Relaxed structures from a DFT study of one V atom on free-standing monolayer 1T-SnS2 with two S vacancies, one in each face and as close as they can be

They can include metastable forms and reference structures, such as a clean host or a free molecule. Learned potentials proposed many of the starting structures, and made any amorphous part.

A slab (S30Sn16V, net moment 1 μB), relaxed in r2SCAN+rVV10:
47
Lattice="14.6204 0 0 -7.3102 12.6617 0 0 0 17" pbc="T T F"
Sn 13.639 0.673 6.416
S 4.752 2.746 7.168
S -4.527 12.146 7.269
S 8.364 2.637 7.407
S -0.905 5.9 7.356
S 2.724 5.854 7.37
S 6.437 5.928 7.416
S 10.03 5.936 7.419
S -2.773 8.998 7.401
S -0.845 12.166 7.373
S 0.741 2.351 7.534
S 0.911 8.987 7.457
S 12.1 2.411 7.6
S 4.55 9.065 7.572
S 8.114 9.239 7.576
S 2.841 12.09 7.566
Sn 2.978 1.636 8.444
Sn 6.492 1.616 8.787
Sn 0.876 4.782 8.847
Sn 4.593 4.801 8.787
Sn -2.765 11.117 8.808
Sn -2.723 4.832 8.891
Sn 8.272 4.789 8.862
Sn -0.949 7.945 8.877
Sn 2.697 7.891 8.932
Sn -4.622 8.039 8.914
Sn 0.877 11.083 8.929
Sn 10.104 1.547 8.99
Sn 6.389 7.961 8.99
Sn -6.527 11.344 9.105
V 13.701 1.539 9.184
Sn 4.434 10.967 9.291
S 2.76 3.53 10.129
S 4.531 0.625 10.178
S -0.857 3.563 10.266
S 6.401 3.7 10.252
S -0.983 10.054 10.339
S 8.2 0.551 10.377
S 10.068 3.677 10.362
S 0.874 6.849 10.359
S 4.519 6.805 10.365
S 8.235 6.889 10.381
S -2.775 6.953 10.353
S -4.596 10.162 10.369
S 12.016 0.512 10.458
S 2.58 9.929 10.538
S 6.321 9.929 10.584

A slab (S30Sn16V, net moment 1 μB), relaxed in r2SCAN+rVV10:
47
Lattice="14.6204 0 0 -7.3102 12.6617 0 0 0 17" pbc="T T F"
S 0.912 2.764 6.791
S 4.609 8.864 6.822
S 0.912 8.968 6.835
S -4.459 12.07 6.789
S 2.67 12.222 6.822
S -0.936 5.792 6.918
S 2.776 5.795 6.9
S -2.762 8.955 6.918
S -0.903 12.17 6.9
S 11.827 2.619 6.956
S 8.205 2.652 7.013
S 6.398 5.782 7.014
S 10.041 5.798 6.981
S 8.18 8.933 6.954
S 4.462 2.577 7.134
Sn 4.388 10.975 8.059
Sn -0.805 1.706 8.196
Sn -6.236 11.113 8.192
Sn -0.917 7.912 8.337
Sn 2.702 7.875 8.318
Sn 0.86 11.065 8.318
Sn -2.732 4.771 8.428
Sn 0.946 4.755 8.355
Sn -4.545 7.912 8.427
Sn -2.72 11.104 8.354
Sn 6.376 1.582 8.481
Sn 10.042 1.605 8.467
Sn 4.558 4.732 8.481
Sn 8.219 4.747 8.48
Sn 6.411 7.897 8.469
Sn 2.645 1.527 8.704
V 6.202 12.022 9.575
S 2.743 10.025 9.7
S -0.87 3.653 9.818
S 0.898 6.876 9.806
S -0.908 10.002 9.806
S -4.584 10.083 9.816
S 8.264 0.485 9.861
S 10.084 3.714 9.918
S -2.729 6.867 9.883
S 4.551 6.916 9.861
S 8.258 6.877 9.918
S 4.746 0.402 9.976
S 6.41 3.701 9.953
S 2.721 3.91 9.976
S 11.791 0.538 10.21
S 6.362 9.942 10.211

A slab (S30Sn16V, net moment 1 μB), relaxed in r2SCAN+rVV10:
47
Lattice="14.6204 0 0 -7.3102 12.6617 0 0 0 17" pbc="T T F"
S 0.89 2.71 6.772
S 2.747 5.793 6.837
S 4.595 8.826 6.772
S 0.885 8.954 6.793
S -4.52 12.081 6.771
S -0.922 12.148 6.837
S 2.629 12.232 6.772
S 4.622 2.671 6.859
S -0.95 5.778 6.875
S 10.047 5.803 6.939
S -2.783 8.954 6.875
S 8.271 2.647 6.976
S 11.867 2.595 6.976
S 6.425 5.843 6.975
S 8.179 8.983 6.975
Sn 4.417 10.993 7.947
Sn 2.804 1.621 8.223
Sn -0.838 1.706 8.317
Sn 0.93 4.775 8.308
Sn -0.925 7.909 8.298
Sn 2.706 7.89 8.269
Sn -6.254 11.087 8.317
Sn -2.712 11.083 8.308
Sn 0.873 11.064 8.268
Sn 6.417 1.586 8.369
Sn 8.223 4.75 8.435
Sn 4.58 4.768 8.369
Sn 11.869 4.762 8.404
Sn 10.056 7.901 8.403
Sn 10.07 1.556 8.511
Sn 6.381 7.946 8.51
S 2.768 10.042 9.628
V 6.162 12.001 9.585
S 4.6 0.496 9.792
S 8.175 0.474 9.828
S -0.856 3.727 9.825
S 2.728 3.74 9.792
S 4.496 6.846 9.828
S -2.726 6.87 9.842
S 0.909 6.877 9.765
S -0.903 10.014 9.765
S -4.513 10.06 9.824
S 6.372 3.682 9.857
S 10.063 3.724 9.898
S 8.255 6.856 9.897
S 11.703 0.59 10.229
S 6.361 9.843 10.228

A slab (S30Sn16V, net moment 3 μB), relaxed in r2SCAN+rVV10:
47
Lattice="14.6204 0 0 -7.3102 12.6617 0 0 0 17" pbc="T T F"
S 2.416 12.136 6.017
S 4.461 8.767 6.145
S 4.711 2.773 6.164
S 8.29 2.716 6.285
S 0.718 8.856 6.261
S -4.599 12.238 6.261
S -1.048 12.172 6.257
S 2.617 5.735 6.375
S 6.432 5.923 6.396
S -2.853 8.942 6.394
S 8.126 9.078 6.401
S 10.087 5.832 6.536
S -0.96 5.67 6.556
S 0.752 2.511 6.778
Sn 4.273 10.982 7.21
Sn 2.917 1.77 7.51
S 12.346 1.402 7.629
Sn 0.763 11.016 7.622
Sn 9.929 1.529 7.731
Sn 6.412 1.629 7.711
Sn 2.624 7.874 7.729
Sn 8.102 11.249 7.73
Sn 4.584 4.859 7.788
Sn -2.845 11.115 7.761
Sn 8.225 4.829 7.88
Sn -1.007 7.883 7.872
Sn 6.313 8.04 7.899
Sn 9.949 7.984 7.907
Sn 0.891 4.705 8.025
Sn -2.731 4.759 8.265
S 2.669 10.088 9.006
V 5.82 12.248 8.981
S 4.491 0.633 9.149
S 8.205 0.467 9.172
S 6.401 3.685 9.225
S -1.004 10.084 9.223
S -4.721 10.227 9.246
S 2.884 3.686 9.291
S 4.473 6.922 9.262
S 0.904 6.958 9.326
S 9.897 3.558 9.365
S 8.144 6.937 9.363
S -2.833 7.01 9.459
S 6.197 9.967 9.514
S -0.774 3.969 9.841
Sn 0.227 1.655 9.872
S 12.933 0.413 10.983

A slab (S30Sn16V, net moment 5 μB), relaxed in r2SCAN+rVV10:
47
Lattice="14.6204 0 0 -7.3102 12.6617 0 0 0 17" pbc="T T F"
S 4.54 8.805 6.548
S 4.652 2.725 6.554
S 0.854 8.926 6.643
S -4.494 12.162 6.554
S 2.589 12.229 6.591
S 8.229 2.661 6.685
S 2.637 5.69 6.719
S 6.402 5.823 6.684
S 10.072 5.784 6.714
S -2.764 8.933 6.665
S 8.165 9.057 6.702
S -0.936 12.146 6.662
S 11.975 2.504 6.842
S -0.908 5.691 6.806
S 0.642 2.316 7.155
V 13.52 0.806 7.704
Sn 4.661 11.022 7.839
Sn 2.908 1.602 7.853
Sn 6.433 1.583 8.129
Sn 10.047 1.575 8.145
Sn 4.564 4.771 8.131
Sn 2.721 7.914 8.08
Sn 10.007 7.942 8.138
Sn -2.787 11.081 8.071
Sn 0.909 11.082 8.077
Sn 11.864 4.687 8.238
Sn 8.221 4.754 8.151
Sn -0.944 7.914 8.17
Sn 6.37 7.903 8.169
Sn 8.034 11.137 8.194
Sn 0.889 4.738 8.346
S 2.843 10.112 9.42
S 4.483 0.567 9.533
S 8.218 0.52 9.612
S 2.756 3.568 9.591
S 6.364 3.673 9.594
S 4.509 6.818 9.59
S 8.216 6.839 9.609
S -2.799 6.91 9.619
S 0.947 6.959 9.642
S -4.649 10.128 9.559
S -0.94 10.059 9.568
S 12.06 0.594 9.677
S 10.022 3.666 9.652
S 6.289 9.85 9.676
S -0.942 4.07 10.003
Sn -0.421 1.625 10.452

A slab (S30Sn16V, net moment 3 μB), relaxed in r2SCAN+rVV10:
47
Lattice="14.6204 0 0 -7.3102 12.6617 0 0 0 17" pbc="T T F"
S 11.97 2.723 6.525
S 6.25 12.252 6.478
S 4.617 2.704 6.578
S 8.012 2.66 6.601
S 9.896 5.898 6.638
S -4.613 12.126 6.624
S 0.837 2.559 6.651
S -0.994 5.837 6.705
S 2.648 5.842 6.716
S 6.307 5.885 6.689
S 4.374 8.881 6.689
S -2.847 8.972 6.79
S 8.098 9.161 6.783
S 0.768 9.075 6.895
S -0.929 12.054 6.872
V 13.556 1.597 7.637
Sn 9.938 1.464 7.908
Sn 2.814 1.65 7.857
Sn 11.706 4.757 8.002
Sn 4.422 11.164 8.034
Sn 0.873 4.722 8.137
Sn 4.512 4.806 8.142
Sn 8.125 4.754 8.095
Sn 6.339 1.586 8.182
Sn 6.282 8.003 8.165
Sn 9.876 7.988 8.201
Sn -2.938 11.069 8.24
Sn 8.007 11.381 8.221
Sn -1.056 7.852 8.263
Sn 2.626 7.941 8.254
Sn 0.58 10.962 8.643
S -0.863 3.393 9.385
S 9.977 3.575 9.442
S 12.322 0.69 9.452
S 4.363 0.593 9.583
S 2.718 3.593 9.555
S 6.318 3.713 9.6
S -2.896 6.733 9.623
S 8.101 6.852 9.613
S 6.167 10.094 9.608
S 8.048 0.526 9.743
S 0.815 6.804 9.679
S 4.476 6.858 9.661
S -4.747 10.073 9.691
S 2.578 10.029 9.756
S -1.239 9.911 9.874
Sn -0.028 1.111 10.522

A slab (S30Sn16V, net moment 5 μB), relaxed in r2SCAN+rVV10:
47
Lattice="14.6204 0 0 -7.3102 12.6617 0 0 0 17" pbc="T T F"
S 0.898 2.733 6.495
S -4.438 12.197 6.533
S 11.908 2.591 6.737
S -0.952 5.829 6.708
S 9.967 5.837 6.695
S 2.772 5.884 6.724
S 8.12 8.902 6.658
S -2.773 8.994 6.724
S 4.51 2.634 6.801
S 8.177 2.636 6.774
S 6.353 5.822 6.793
S 0.917 9.005 6.828
S -0.862 12.158 6.785
S 4.531 9.074 6.91
S 2.862 12.052 6.962
V -0.822 1.678 7.812
Sn 8.084 11.22 7.786
Sn 2.538 1.56 8.131
Sn 0.938 4.733 8.058
Sn 11.791 4.779 8.074
Sn 9.98 7.984 8.15
Sn 10.045 1.617 8.185
Sn 4.542 4.73 8.237
Sn 8.188 4.758 8.22
Sn -0.966 7.932 8.214
Sn -2.81 11.145 8.15
Sn 6.337 1.595 8.267
Sn 2.685 7.878 8.296
Sn 6.371 7.921 8.295
Sn 0.853 11.098 8.32
Sn 4.453 10.911 8.658
S 12.358 0.547 9.444
S -0.812 3.461 9.464
S -4.8 10.211 9.469
S -2.814 6.858 9.617
S 4.518 0.527 9.674
S 8.261 0.572 9.73
S 2.67 3.747 9.669
S 6.395 3.708 9.716
S 10.081 3.709 9.659
S 0.83 6.79 9.652
S 4.528 6.821 9.725
S 8.24 6.864 9.681
S -1.04 10.037 9.687
S 6.364 9.925 9.837
S 2.565 9.953 9.912
Sn 0.227 1.294 10.505

A slab (S30Sn16V, net moment 1 μB), relaxed in r2SCAN+rVV10:
47
Lattice="14.6204 0 0 -7.3102 12.6617 0 0 0 17" pbc="T T F"
S 1.007 3.046 5.972
S 11.55 2.821 6.068
S 7.85 2.759 6.429
S -1.005 5.873 6.558
S 9.866 5.896 6.585
S 2.748 6.023 6.636
Sn -0.9 1.689 6.729
S 4.307 2.593 6.71
S 6.237 5.937 6.748
S -4.658 11.972 6.741
S -1.01 12.109 6.705
S 2.769 12.131 6.746
S -2.837 8.939 6.759
S 0.906 9.03 6.766
S 8.065 9.027 6.975
S 4.601 9.287 7.135
Sn 9.704 1.673 7.578
Sn 11.754 4.719 7.802
Sn 0.895 4.751 7.84
Sn 8.063 4.761 8.041
Sn 6.138 1.56 8.126
Sn 4.418 4.753 8.128
Sn 2.417 1.49 8.15
Sn -0.984 7.931 8.171
Sn 9.978 7.87 8.249
Sn -2.84 11.081 8.193
Sn 0.867 11.14 8.193
Sn 2.689 7.993 8.298
Sn 6.299 7.893 8.463
Sn 8.179 10.986 8.571
S -0.934 3.096 8.978
Sn 4.68 11.151 8.956
V -0.146 0.777 9.282
S 10.096 3.461 9.261
S 8.154 0.678 9.458
S 6.297 3.677 9.546
S 2.542 3.78 9.497
S -2.787 6.63 9.535
S 0.775 6.746 9.537
S 4.383 0.537 9.637
S -0.99 10.04 9.639
S 8.229 6.651 9.7
S 4.422 6.76 9.742
S -4.539 9.915 9.802
S 2.541 10.05 9.867
S 6.433 9.671 10.184
S 0.844 0.457 11.028

A slab (S30Sn16V, net moment 5 μB), relaxed in r2SCAN+rVV10:
47
Lattice="14.6204 0 0 -7.3102 12.6617 0 0 0 17" pbc="T T F"
Sn 13.384 0.452 6.494
S 4.716 2.754 7.089
S -4.471 12.11 7.164
S 8.322 2.673 7.349
S -0.944 5.785 7.342
S 2.682 5.793 7.272
S 6.446 5.917 7.313
S -2.756 8.957 7.32
S 0.899 8.976 7.286
S 4.592 9.01 7.327
S -0.864 12.15 7.277
S 2.728 12.221 7.333
S 10.086 5.865 7.383
S 12.026 2.434 7.538
S 8.175 9.26 7.532
S 0.654 2.229 7.558
Sn 2.942 1.597 8.342
Sn 6.453 1.612 8.705
Sn 4.58 4.809 8.68
Sn 2.758 7.97 8.736
Sn -2.738 11.103 8.706
Sn 0.885 4.773 8.818
Sn 8.232 4.8 8.787
Sn -0.908 7.949 8.781
Sn 0.941 11.093 8.765
Sn 10.05 1.552 8.943
Sn -2.726 4.838 8.925
Sn -4.597 8.01 8.851
Sn 6.372 8.004 8.851
Sn 4.689 11.241 8.867
V 13.575 1.55 9.192
Sn -6.451 11.268 9.216
S 2.748 3.545 10.038
S 4.493 0.612 10.091
S 6.36 3.707 10.173
S 4.519 6.823 10.216
S 0.936 6.898 10.229
S -0.912 10.07 10.208
S 2.772 10.072 10.2
S 8.136 0.54 10.277
S -0.891 3.645 10.265
S 10.046 3.737 10.293
S -2.731 6.947 10.306
S 8.216 6.896 10.277
S -4.461 10.078 10.344
S 11.801 0.585 10.506
S 6.274 9.939 10.468

A slab (S30Sn16V, net moment 5 μB), relaxed in r2SCAN+rVV10:
47
Lattice="14.6204 0 0 -7.3102 12.6617 0 0 0 17" pbc="T T F"
Sn 13.422 1.175 6.551
S 11.564 2.849 6.998
S 0.765 2.514 7.322
S -0.878 5.813 7.348
S -4.367 12.138 7.322
S 8.118 2.658 7.358
S 2.748 5.803 7.387
S 6.377 5.844 7.432
S 10.033 5.878 7.38
S -2.724 8.964 7.391
S 0.945 8.986 7.406
S 8.17 9.091 7.443
S 2.84 12.056 7.41
S -0.851 12.164 7.409
S 4.575 9.061 7.468
S 4.441 2.594 7.576
Sn 10.07 1.598 8.655
Sn -2.684 4.73 8.761
Sn 8.236 4.773 8.83
Sn -0.92 7.918 8.849
Sn -2.722 11.095 8.83
Sn -6.354 11.272 8.809
Sn 6.404 1.599 8.918
Sn 0.92 4.747 8.854
Sn 4.567 4.753 8.922
Sn 2.72 7.88 8.871
Sn -4.574 7.966 8.862
Sn 6.415 7.953 8.931
Sn 0.895 11.093 8.868
Sn 4.467 10.942 9.148
Sn 2.743 1.474 9.153
V -0.153 1.355 9.296
S 12.289 0.6 9.847
S -0.849 3.541 10.157
S 10.143 3.632 10.194
S 8.371 0.559 10.281
S -2.737 6.83 10.286
S 0.888 6.864 10.315
S 4.567 6.881 10.338
S 8.264 6.858 10.336
S -0.936 10.028 10.316
S -4.617 10.118 10.299
S 4.721 0.471 10.449
S 6.461 3.722 10.356
S 2.734 3.869 10.406
S 2.622 9.994 10.446
S 6.331 9.971 10.449

A slab (S30Sn16V, net moment 1 μB), relaxed in r2SCAN+rVV10:
47
Lattice="14.6204 0 0 -7.3102 12.6617 0 0 0 17" pbc="T T F"
S 4.543 8.812 6.549
S -4.491 12.168 6.549
S 4.654 2.729 6.551
S 0.857 8.93 6.641
S 2.593 12.233 6.59
S 8.232 2.666 6.681
S 2.64 5.695 6.716
S 6.404 5.828 6.681
S 10.075 5.789 6.711
S -2.761 8.938 6.661
S 8.167 9.061 6.699
S -0.933 12.15 6.658
S 11.979 2.51 6.841
S -0.906 5.696 6.804
S 0.647 2.322 7.152
V 13.524 0.815 7.702
Sn 4.663 11.027 7.845
Sn 2.911 1.606 7.851
Sn 6.436 1.588 8.125
Sn 10.049 1.58 8.143
Sn 4.567 4.775 8.128
Sn 8.224 4.759 8.148
Sn 2.724 7.918 8.078
Sn 10.009 7.947 8.135
Sn -2.785 11.086 8.066
Sn 0.911 11.087 8.074
Sn 11.866 4.694 8.236
Sn -0.941 7.918 8.167
Sn 6.373 7.908 8.167
Sn 8.035 11.142 8.189
Sn 0.891 4.742 8.343
S 2.843 10.115 9.421
S 4.488 0.572 9.53
S 8.221 0.525 9.61
S 2.76 3.572 9.589
S 6.366 3.678 9.59
S 10.024 3.671 9.649
S 4.512 6.822 9.588
S 8.219 6.844 9.606
S -2.796 6.915 9.617
S 0.949 6.963 9.639
S -4.646 10.134 9.555
S -0.938 10.064 9.564
S 12.059 0.598 9.675
S 6.294 9.853 9.675
S -0.939 4.075 10
Sn -0.422 1.629 10.451

A slab (S30Sn16V, net moment 3 μB), relaxed in r2SCAN+rVV10:
47
Lattice="14.6204 0 0 -7.3102 12.6617 0 0 0 17" pbc="T T F"
S -4.582 12.198 6.777
S 8.019 2.89 6.934
S 2.75 11.972 6.911
S -0.956 12.23 6.963
S 6.246 12.291 7.001
S 0.683 2.769 7.076
S 0.843 8.942 7.065
S -2.825 8.985 7.11
S 4.424 2.715 7.226
S 2.658 5.824 7.199
S 6.339 5.9 7.173
S 10.065 5.869 7.214
S 4.553 9.005 7.168
S 8.17 9.081 7.238
S -1.095 5.739 7.281
V 0.851 0.601 7.479
Sn 10.228 1.755 8.077
Sn -2.786 11.191 8.415
Sn 0.902 11.179 8.414
Sn 6.446 1.685 8.452
Sn 4.538 4.83 8.648
Sn 8.178 4.799 8.605
Sn -0.952 8.019 8.591
Sn 2.674 7.972 8.596
Sn 9.99 7.996 8.642
Sn 4.487 11.153 8.578
Sn 0.828 4.779 8.684
Sn 6.323 7.952 8.662
Sn 2.839 1.685 8.886
Sn -2.866 4.991 8.943
Sn 8.188 11.008 8.857
S 8.392 0.709 9.716
Sn -0.602 1.319 9.835
S -0.937 10.191 9.919
S 4.7 0.525 10.049
S 2.639 10.088 9.997
S 11.729 0.483 10.134
S 6.36 3.728 10.057
S 9.964 3.829 10.122
S 0.838 6.929 10.079
S 4.482 6.909 10.117
S 8.175 6.931 10.098
S -4.491 10.124 10.115
S 6.265 10.076 10.149
S -1.023 3.804 10.223
S 2.661 3.811 10.203
S -2.782 7.102 10.207

A slab (S30Sn16V, net moment 1 μB), relaxed in r2SCAN+rVV10:
47
Lattice="14.6204 0 0 -7.3102 12.6617 0 0 0 17" pbc="T T F"
S -4.411 12.114 6.488
S 6.332 12.272 6.536
S 4.573 2.821 6.733
S 8.211 2.769 6.742
S 2.75 12.251 6.738
S 11.994 2.678 6.807
S 6.428 5.9 6.82
S 10.108 5.906 6.831
S -2.688 9.002 6.783
S 4.593 9.017 6.776
S 0.947 9.052 6.815
S 8.24 9.054 6.808
S -0.899 12.25 6.752
S -0.747 5.88 6.9
S 2.698 5.889 6.91
Sn -6.329 11.346 7.841
V -0.875 1.603 7.98
Sn 2.608 1.742 7.989
Sn 10.036 1.722 8.137
Sn 4.621 11.19 8.116
Sn 6.356 1.693 8.201
Sn -2.762 11.17 8.178
Sn 0.918 11.201 8.229
Sn -2.632 4.783 8.256
Sn 8.28 4.841 8.268
Sn 4.598 4.861 8.312
Sn -4.505 8 8.313
Sn -0.899 8.046 8.292
Sn 6.458 7.991 8.266
Sn 2.792 8.085 8.305
Sn 1.011 5.062 8.624
S 4.375 0.679 9.548
S -0.683 3.503 9.496
S 12.295 0.595 9.573
S 8.236 0.667 9.661
S 10.12 3.735 9.714
S 6.443 3.766 9.713
S 8.273 6.931 9.748
S 4.624 6.993 9.746
S -4.49 10.094 9.683
S -0.927 10.201 9.693
S 2.769 10.225 9.677
S 2.835 3.874 9.824
S -2.666 6.887 9.752
S 0.95 7.155 9.901
S 6.149 10.011 9.874
Sn 7.325 12.193 10.513

A slab (S30Sn16V, net moment 3 μB), relaxed in r2SCAN+rVV10:
47
Lattice="14.6204 0 0 -7.3102 12.6617 0 0 0 17" pbc="T T F"
S -4.38 12.257 6.619
S 4.803 2.786 6.802
S 4.405 8.83 6.79
S 8.276 8.965 6.797
S -2.75 8.933 6.903
S -0.858 12.156 6.935
S 0.898 2.627 6.98
S -0.951 5.733 7.041
S 2.749 5.777 7.022
S 0.871 8.977 6.984
S 8.333 2.646 7.113
S 10.077 5.717 7.09
S 2.667 12.235 7.141
S 6.46 5.799 7.191
S 12.048 2.452 7.384
V 6.215 9.72 7.603
Sn 2.942 1.749 7.964
Sn -6.251 11.285 7.99
Sn -2.71 11.09 8.282
Sn -0.937 7.902 8.425
Sn 2.694 7.906 8.441
Sn 10.025 7.927 8.392
Sn 6.435 1.588 8.453
Sn 0.912 4.712 8.465
Sn 4.594 4.746 8.492
Sn 0.883 11.086 8.484
Sn 8.243 4.704 8.59
Sn 11.895 4.718 8.606
Sn 10.03 1.578 8.702
Sn 4.46 11.264 8.822
Sn -0.829 1.532 9.108
Sn 6.373 7.674 9.093
S 4.389 0.576 9.695
S -4.666 10.235 9.658
S 2.751 3.546 9.819
S 0.894 6.864 9.904
S -2.782 6.952 9.924
S -0.993 10.045 9.87
S 8.068 0.5 10.029
S 6.354 3.631 9.994
S 2.666 9.963 9.975
S 10.049 3.716 10.106
S 4.38 6.716 10.122
S 8.389 6.804 10.126
S 6.479 9.987 10.104
S -0.866 3.883 10.153
S 11.604 0.512 10.381

A slab (S30Sn16V, net moment 1 μB), relaxed in r2SCAN+rVV10:
47
Lattice="14.6204 0 0 -7.3102 12.6617 0 0 0 17" pbc="T T F"
Sn 13.383 0.445 6.493
S 4.716 2.747 7.087
S -4.471 12.103 7.164
S 8.324 2.667 7.348
S -0.944 5.778 7.34
S 2.683 5.787 7.27
S 6.447 5.911 7.312
S -2.756 8.95 7.319
S 0.9 8.97 7.285
S 4.593 9.005 7.327
S -0.863 12.143 7.276
S 2.73 12.215 7.333
S 10.087 5.858 7.383
S 12.027 2.427 7.538
S 8.177 9.254 7.532
S 0.655 2.221 7.556
Sn 2.943 1.59 8.341
Sn 6.454 1.606 8.704
Sn 4.581 4.802 8.678
Sn 2.759 7.964 8.734
Sn -2.737 11.097 8.706
Sn 0.886 4.765 8.816
Sn 8.232 4.794 8.785
Sn -0.906 7.942 8.78
Sn 6.372 7.998 8.849
Sn 0.942 11.086 8.765
Sn 10.051 1.546 8.944
Sn -2.725 4.831 8.924
Sn -4.595 8.002 8.85
Sn 4.69 11.236 8.87
V 13.576 1.542 9.19
Sn -6.45 11.261 9.216
S 2.749 3.538 10.036
S 4.493 0.606 10.09
S 6.36 3.701 10.171
S 4.52 6.817 10.214
S 0.937 6.89 10.227
S -0.911 10.063 10.208
S 2.773 10.065 10.2
S 8.136 0.534 10.277
S -0.89 3.636 10.263
S 10.046 3.732 10.293
S -2.729 6.94 10.305
S 8.216 6.889 10.276
S -4.46 10.071 10.344
S 11.802 0.579 10.507
S 6.275 9.932 10.468

A slab (S30Sn16V, net moment 1 μB), relaxed in r2SCAN+rVV10:
47
Lattice="14.6204 0 0 -7.3102 12.6617 0 0 0 17" pbc="T T F"
S 4.716 2.726 6.243
S 8.228 2.684 6.409
S 2.727 5.769 6.373
S 0.873 8.93 6.418
S 4.577 8.856 6.403
S -4.544 12.115 6.373
S -0.915 12.121 6.425
S 2.667 12.192 6.406
S 0.794 2.421 6.477
S -0.952 5.734 6.465
S 6.424 5.886 6.46
S 10.012 5.874 6.464
S -2.785 8.945 6.476
S 11.941 2.541 6.561
S 8.144 9.18 6.609
Sn 2.921 1.63 7.5
V 13.656 1.487 7.837
Sn 0.951 4.674 7.813
Sn 4.589 4.779 7.842
Sn 4.706 11.077 7.773
Sn 6.433 1.583 7.852
Sn 10.004 1.599 7.863
Sn 11.8 4.743 7.886
Sn 8.205 4.781 7.913
Sn -0.929 7.895 7.918
Sn 2.731 7.908 7.865
Sn -2.776 11.089 7.881
Sn 0.927 11.068 7.868
Sn 6.371 7.955 8.015
Sn 9.99 7.994 7.976
Sn 8.023 11.251 8.182
S 2.762 3.544 9.221
S 4.498 0.602 9.254
S -0.865 3.477 9.271
S 6.366 3.678 9.326
S 0.917 6.796 9.319
S -0.917 10.03 9.347
S 2.805 10.056 9.256
S 8.211 0.539 9.356
S 11.929 0.559 9.448
S 10.024 3.685 9.378
S -2.755 6.841 9.381
S 4.501 6.79 9.37
S 8.218 6.847 9.422
S -4.594 10.125 9.432
S 6.314 9.87 9.612
Sn -0.742 1.349 10.757

A slab (S30Sn16V, net moment 3 μB), relaxed in r2SCAN+rVV10:
47
Lattice="14.6204 0 0 -7.3102 12.6617 0 0 0 17" pbc="T T F"
S 1.171 2.864 6.596
S -1.031 5.909 6.935
S 4.637 2.728 7.039
S 9.893 5.921 6.956
S 4.563 8.916 7.022
S -2.806 9.03 7.026
S 0.878 9.042 7.002
S -4.588 12.22 6.954
S -0.945 12.215 7.032
S 2.644 12.288 6.982
Sn -0.658 1.181 7.111
S 11.911 2.731 7.117
S 2.7 5.882 7.053
S 8.134 8.958 7.054
S 8.272 2.689 7.151
S 6.356 5.914 7.166
Sn 11.709 4.921 8.261
Sn 4.4 11.067 8.251
Sn 2.687 1.704 8.359
Sn 0.875 4.755 8.412
Sn -6.331 11.047 8.379
Sn 2.666 7.946 8.518
Sn -0.937 7.982 8.46
Sn 10.011 7.972 8.511
Sn 0.846 11.143 8.49
Sn -2.757 11.154 8.481
Sn 6.375 1.655 8.55
Sn 4.543 4.817 8.559
Sn 8.165 4.795 8.583
Sn 10.105 1.61 8.67
Sn 6.337 8.014 8.713
S 0.399 1.348 9.58
V 6.254 12.154 9.731
S 4.434 0.592 9.917
S 2.745 3.714 9.942
S -2.752 6.849 9.911
S -4.58 10.09 9.941
S 2.711 10.103 9.881
S 8.145 0.559 10.01
S 10.139 3.829 9.966
S 0.833 6.949 9.956
S 8.253 6.909 10.041
S -0.968 10.075 9.95
S 6.377 3.743 10.051
S 4.471 6.904 10.05
S 11.781 0.738 10.334
S 6.355 9.968 10.404

A slab (S30Sn16V, net moment 1 μB), relaxed in r2SCAN+rVV10:
47
Lattice="14.6204 0 0 -7.3102 12.6617 0 0 0 17" pbc="T T F"
Sn 13.406 1.147 6.549
S 11.548 2.818 7
S 0.75 2.484 7.322
S -0.894 5.784 7.349
S -4.383 12.107 7.324
S 8.102 2.628 7.361
S 2.733 5.773 7.389
S 6.361 5.813 7.435
S 10.017 5.847 7.382
S -2.739 8.934 7.393
S 0.929 8.956 7.408
S 8.155 9.06 7.444
S 2.824 12.026 7.412
S -0.867 12.134 7.412
S 4.559 9.03 7.47
S 4.425 2.563 7.578
Sn 10.055 1.568 8.658
Sn -2.7 4.7 8.763
Sn 8.22 4.742 8.833
Sn -2.738 11.065 8.832
Sn -6.37 11.241 8.811
Sn 6.388 1.569 8.922
Sn 0.905 4.717 8.855
Sn 4.55 4.722 8.924
Sn -0.936 7.888 8.851
Sn 2.704 7.85 8.873
Sn 6.399 7.923 8.932
Sn 10.031 7.935 8.864
Sn 0.879 11.063 8.871
Sn 4.452 10.912 9.149
Sn 2.726 1.443 9.155
V -0.169 1.325 9.297
S 12.274 0.569 9.85
S -0.864 3.511 10.158
S 10.128 3.601 10.197
S 8.355 0.529 10.284
S -2.753 6.799 10.288
S 0.873 6.834 10.316
S 8.248 6.828 10.338
S 4.551 6.851 10.341
S -0.952 9.998 10.318
S -4.633 10.088 10.3
S 6.444 3.692 10.359
S 2.717 3.839 10.408
S 2.607 9.964 10.447
S 4.704 0.44 10.451
S 6.316 9.941 10.451

A slab (S30Sn16V, net moment 3 μB), relaxed in r2SCAN+rVV10:
47
Lattice="14.6204 0 0 -7.3102 12.6617 0 0 0 17" pbc="T T F"
S 11.709 3.061 5.973
S 1.165 2.833 6.072
S 4.866 2.771 6.432
S -0.898 5.887 6.562
S 2.849 5.908 6.588
S 9.969 6.038 6.638
Sn 13.612 1.704 6.733
S 8.41 2.606 6.712
S 6.479 5.951 6.749
S 2.755 11.986 6.743
S -4.673 12.144 6.75
S -0.894 12.122 6.708
S -2.809 9.043 6.77
S 0.934 8.952 6.762
S 4.651 9.04 6.978
S 8.115 9.301 7.137
Sn 3.013 1.687 7.581
Sn 0.962 4.731 7.807
Sn 11.821 4.766 7.841
Sn 4.653 4.774 8.043
Sn 6.579 1.573 8.127
Sn 8.298 4.766 8.129
Sn 10.299 1.503 8.153
Sn -0.92 7.944 8.176
Sn 0.937 11.094 8.196
Sn -2.769 11.153 8.196
Sn 2.738 7.882 8.253
Sn -4.593 8.007 8.301
Sn 6.417 7.906 8.465
Sn 4.538 10.998 8.575
S -0.97 3.111 8.981
Sn 8.037 11.166 8.957
V 12.866 0.789 9.284
S 2.621 3.473 9.265
S 4.564 0.691 9.461
S 6.42 3.69 9.547
S 10.174 3.793 9.498
S 0.883 6.643 9.539
S -2.679 6.759 9.54
S 8.335 0.551 9.639
S -0.912 10.054 9.643
S 4.489 6.664 9.702
S 8.295 6.773 9.744
S 2.635 9.928 9.805
S -4.445 10.065 9.87
S 6.284 9.685 10.186
S 11.871 0.473 11.027
